Relaxed structures: Fr2PtH4

One point defect at a time was put into Fr2PtH4: H vacancy; Pt vacancy; Fr vacancy. The perfect cell has 28 atoms. Its lattice was held, and the atoms relaxed.

Fr2PtH4 (I4/mmm), relaxed in r2SCAN:
{"group": "I4/mmm", "cell": {"a": 6.352, "c": 8.907}, "sites": [["Fr", "4d", 0, 0.5, 0.25], ["H", "8h", 0.1836, 0.1836, 0], ["Pt", "2a", 0, 0, 0]]}

A neutral H vacancy in Fr2PtH4 (I4/mmm), 28-atom cell, spin-polarized, relaxed in r2SCAN:
{"group": "Imm2", "cell": {"a": 8.983, "b": 17.814, "c": 8.983}, "sites": [["Fr", "8e", 0.2498, 0.1251, 0.2496], ["Fr", "8e", 0.2498, 0.3752, 0.2505], ["H", "2a", 0, 0, 0.8144], ["H", "2b", 0, 0.5, 0.1826], ["H", "2b", 0, 0.5, 0.8153], ["H", "4c", 0.1836, 0.5, 0.9992], ["H", "4c", 0.1841, 0, 0.0019], ["H", "4d", 0, 0.2498, 0.3168], ["H", "4d", 0, 0.2503, 0.684], ["H", "8e", 0.1836, 0.25, 0.5003], ["Pt", "2a", 0, 0, 0.9955], ["Pt", "2b", 0, 0.5, 0.999], ["Pt", "4d", 0, 0.25, 0.5004]]}

A neutral H vacancy in Fr2PtH4 (I4/mmm), 28-atom cell, spin-polarized, relaxed in PBEsol:
{"group": "Imm2", "cell": {"a": 8.833, "b": 17.49, "c": 8.833}, "sites": [["Fr", "8e", 0.2497, 0.1249, 0.2497], ["Fr", "8e", 0.2499, 0.3751, 0.2503], ["H", "2a", 0, 0, 0.812], ["H", "2b", 0, 0.5, 0.1865], ["H", "2b", 0, 0.5, 0.8125], ["H", "4c", 0.1871, 0.5, 0.9998], ["H", "4c", 0.1875, 0, 0.0023], ["H", "4d", 0, 0.2499, 0.3132], ["H", "4d", 0, 0.2502, 0.6873], ["H", "8e", 0.1871, 0.25, 0.5001], ["Pt", "2a", 0, 0, 0.9959], ["Pt", "2b", 0, 0.5, 0.9995], ["Pt", "4d", 0, 0.2501, 0.5003]]}

A neutral H vacancy in Fr2PtH4 (I4/mmm), 28-atom cell, spin-polarized, relaxed in r2SCAN+rVV10:
{"group": "Imm2", "cell": {"a": 8.795, "b": 17.761, "c": 8.795}, "sites": [["Fr", "8e", 0.2495, 0.125, 0.2497], ["Fr", "8e", 0.2497, 0.3752, 0.2508], ["H", "2a", 0, 0, 0.8103], ["H", "2b", 0, 0.5, 0.1862], ["H", "2b", 0, 0.5, 0.8112], ["H", "4c", 0.1875, 0.5, 0.999], ["H", "4c", 0.188, 0, 0.0017], ["H", "4d", 0, 0.2496, 0.3133], ["H", "4d", 0, 0.2505, 0.6884], ["H", "8e", 0.1875, 0.25, 0.5007], ["Pt", "2a", 0, 0, 0.9956], ["Pt", "2b", 0, 0.5, 0.9988], ["Pt", "4d", 0, 0.2501, 0.5008]]}

A neutral Pt vacancy in Fr2PtH4 (I4/mmm), 28-atom cell, relaxed in r2SCAN:
{"group": "I4/mmm", "cell": {"a": 8.983, "c": 17.814}, "sites": [["Fr", "16m", 0.2456, 0.2456, 0.1224], ["H", "8i", 0, 0.1097, 0], ["H", "8j", 0, 0.1836, 0.5], ["H", "16n", 0, 0.3163, 0.2503], ["Pt", "2b", 0, 0, 0.5], ["Pt", "4d", 0, 0.5, 0.25]]}

A neutral Pt vacancy in Fr2PtH4 (I4/mmm), 28-atom cell, relaxed in PBEsol:
{"group": "I4/mmm", "cell": {"a": 8.833, "c": 17.49}, "sites": [["Fr", "16m", 0.2452, 0.2452, 0.1222], ["H", "8i", 0, 0.1109, 0], ["H", "8j", 0, 0.1871, 0.5], ["H", "16n", 0, 0.3129, 0.2503], ["Pt", "2b", 0, 0, 0.5], ["Pt", "4d", 0, 0.5, 0.25]]}

A neutral Pt vacancy in Fr2PtH4 (I4/mmm), 28-atom cell, relaxed in r2SCAN+rVV10:
{"group": "I4/mmm", "cell": {"a": 8.795, "c": 17.761}, "sites": [["Fr", "16m", 0.2454, 0.2454, 0.1222], ["H", "8i", 0, 0.1117, 0], ["H", "8j", 0, 0.1875, 0.5], ["H", "16n", 0, 0.3123, 0.2503], ["Pt", "2b", 0, 0, 0.5], ["Pt", "4d", 0, 0.5, 0.25]]}

A neutral Fr vacancy in Fr2PtH4 (I4/mmm), 28-atom cell, spin-polarized, relaxed in r2SCAN:
{"group": "I-42m", "cell": {"a": 8.983, "c": 17.814}, "sites": [["Fr", "2a", 0, 0, 0], ["Fr", "4c", 0, 0.5, 0], ["Fr", "4d", 0, 0.5, 0.25], ["Fr", "4e", 0, 0, 0.2677], ["H", "16j", 0.0487, 0.234, 0.8683], ["H", "16j", 0.0846, 0.2657, 0.3751], ["Pt", "8i", 0.2327, 0.2327, 0.8712]]}

A neutral Fr vacancy in Fr2PtH4 (I4/mmm), 28-atom cell, spin-polarized, relaxed in PBEsol:
{"group": "I-42m", "cell": {"a": 8.833, "c": 17.49}, "sites": [["Fr", "2a", 0, 0, 0], ["Fr", "4c", 0, 0.5, 0], ["Fr", "4d", 0, 0.5, 0.25], ["Fr", "4e", 0, 0, 0.2682], ["H", "16j", 0.0434, 0.2325, 0.8686], ["H", "16j", 0.0831, 0.2669, 0.3748], ["Pt", "8i", 0.2305, 0.2305, 0.8707]]}

A neutral Fr vacancy in Fr2PtH4 (I4/mmm), 28-atom cell, spin-polarized, relaxed in r2SCAN+rVV10:
{"group": "I-42m", "cell": {"a": 8.795, "c": 17.761}, "sites": [["Fr", "2a", 0, 0, 0], ["Fr", "4c", 0, 0.5, 0], ["Fr", "4d", 0, 0.5, 0.25], ["Fr", "4e", 0, 0, 0.2678], ["H", "16j", 0.046, 0.2354, 0.8677], ["H", "16j", 0.0799, 0.264, 0.377], ["Pt", "8i", 0.2339, 0.2339, 0.8718]]}
